Relaxed structures from a DFT study of gaseous Mg(OH); name: hydroxomagnesium

They can include metastable forms and fragments. An ion may have rearranged or come apart. Learned potentials proposed many of the starting structures.

The neutral form of Mg(OH) (1 H, 1 Mg and 1 O atoms, doublet), relaxed in ωB97X-D3(BJ):
3
pbc="F F F"
Mg 0.269 -1.021 1.062
O -0.085 0.191 -0.184
H -0.184 0.831 -0.878

The cation of Mg(OH) (1 H, 1 Mg and 1 O atoms, charge +1, singlet), relaxed in ωB97X-D3(BJ):
3
pbc="F F F"
Mg 0.24 -0.994 1.028
O -0.034 0.173 -0.177
H -0.205 0.822 -0.851

The anion of Mg(OH) (1 H, 1 Mg and 1 O atoms, charge -1, singlet), relaxed in ωB97X-D3(BJ):
3
pbc="F F F"
Mg 0.461 -0.942 1.064
O -0.387 0.125 -0.241
H -0.074 0.817 -0.823
